Relaxed crystal structures

Cu2MgSnS4 (I-42m), relaxed in r2SCAN+rVV10:
{"group": "I-42m", "cell": {"a": 5.503, "c": 10.762}, "sites": [["Cu", "4d", 0, 0.5, 0.25], ["Mg", "2a", 0, 0, 0], ["Sn", "2b", 0, 0, 0.5], ["S", "8i", 0.2487, 0.2487, 0.3638]]}

Y2CuS (Cmcm), relaxed in r2SCAN+rVV10:
{"group": "Cmcm", "cell": {"a": 3.87, "b": 22.452, "c": 3.926}, "sites": [["Y", "4c", 0, 0.07, 0.25], ["Y", "4c", 0, 0.3142, 0.25], ["Cu", "4c", 0, 0.4631, 0.25], ["S", "4c", 0, 0.1926, 0.25]]}

CuIn2AsTe2 (Cc), relaxed in r2SCAN+rVV10:
{"group": "Cc", "cell": {"a": 7.552, "b": 13.096, "c": 7.542, "beta": 109.33}, "sites": [["Cu", "4a", 0, 0.0799, 0], ["In", "4a", -0.0185, 0.4314, -0.0198], ["In", "4a", -0.0233, 0.7411, 0.0141], ["As", "4a", 0.3316, 0.0804, 0.1138], ["Te", "4a", 0.3779, 0.4274, 0.1397], ["Te", "4a", 0.3751, 0.742, 0.1158]]}

Cu2CdGeTeS3 (Cm), relaxed in r2SCAN+rVV10:
{"group": "Cm", "cell": {"a": 7.997, "b": 7.956, "c": 6.639, "beta": 125.6}, "sites": [["Cu", "4b", 0, 0.2228, 0], ["Cd", "2a", 0.4864, 0, 0.4531], ["Ge", "2a", 0.9649, 0, 0.4667], ["Te", "2a", 0.3573, 0, 0.7601], ["S", "2a", 0.8769, 0, 0.7341], ["S", "4b", 0.3465, 0.2753, 0.206]]}
